Relaxed point defects in NbSi2 (P6222)

Each is one defect in a periodic cell, named by the atoms that it adds and removes. Nearby atoms may have rearranged, and its site needn't be the most stable one. Unless it was free, the lattice is the bulk crystal's, which may come from another functional.

U in place of one Nb atom (Nb23Si48U, net moment 2.4 μB), relaxed in r2SCAN:
72
Lattice="4.7955 8.3061 0 4.7955 -8.3061 0 0 0 -13.1587" pbc="T T T"
Si 4.73 -6.955 -13.151
Si 7.197 -2.83 -13.157
Si 4.868 -1.347 -13.151
Nb 4.799 4.155 -13.154
Si 3.537 -4.809 -10.966
Si 6.061 -3.493 -10.966
Nb 3.582 -2.062 -10.957
Nb 1.221 2.066 -10.957
Nb 8.379 -2.077 -10.946
Si 1.13 -0.687 -10.873
Si 5.963 -0.662 -10.949
Si 3.672 0.691 -10.873
Si 8.43 0.666 -10.949
Nb 6.015 2.081 -10.946
Si 3.554 3.496 -10.949
Si 6.044 4.814 -10.949
Si 6.053 -4.815 -8.771
Si 3.545 -3.487 -8.772
Nb 6.006 -2.075 -8.765
Si 3.658 -0.668 -8.752
Si 8.451 -0.659 -8.761
Si 1.145 0.672 -8.751
Si 5.943 0.663 -8.761
Nb 8.387 2.079 -8.765
Si 6.052 3.495 -8.762
Si 3.546 4.815 -8.762
Nb 3.608 2.092 -8.739
Nb 5.99 6.218 -8.739
Si 4.794 -6.989 -6.585
Nb 4.799 -4.151 -6.585
Si 2.401 -2.846 -6.578
Si 7.197 -2.838 -6.578
Si 4.804 -1.313 -6.585
Nb 2.401 0.002 -6.578
Nb 7.197 0.002 -6.578
Si 4.804 1.317 -6.571
Si 2.401 2.85 -6.578
Si 7.197 2.842 -6.578
Nb 4.799 4.155 -6.571
Si 4.794 6.993 -6.571
Nb 5.99 -6.214 -4.417
Si 3.546 -4.811 -4.394
Si 6.052 -3.491 -4.394
Nb 3.608 -2.088 -4.417
Nb 8.387 -2.075 -4.392
Si 1.145 -0.668 -4.405
Si 5.943 -0.659 -4.395
Si 3.658 0.672 -4.405
Si 8.451 0.663 -4.395
Nb 6.006 2.079 -4.391
Si 3.545 3.491 -4.385
Si 6.053 4.818 -4.385
Si 3.672 -0.687 -2.283
Si 1.131 0.691 -2.283
Si 6.044 -4.81 -2.208
Si 3.554 -3.492 -2.208
Nb 1.221 -2.062 -2.2
Nb 6.015 -2.077 -2.21
Si 8.43 -0.663 -2.207
Si 5.963 0.666 -2.207
Nb 3.582 2.066 -2.199
Nb 8.379 2.081 -2.21
Si 6.061 3.497 -2.19
Si 3.537 4.813 -2.19
Nb 4.799 -4.151 -0.002
Si 2.401 -2.905 0.001
U 2.401 0.002 0.001
Nb 7.197 0.002 0.001
Si 4.868 1.352 -0.005
Si 7.197 2.834 0.001
Si 2.401 2.909 0.001
Si 4.73 6.959 -0.005
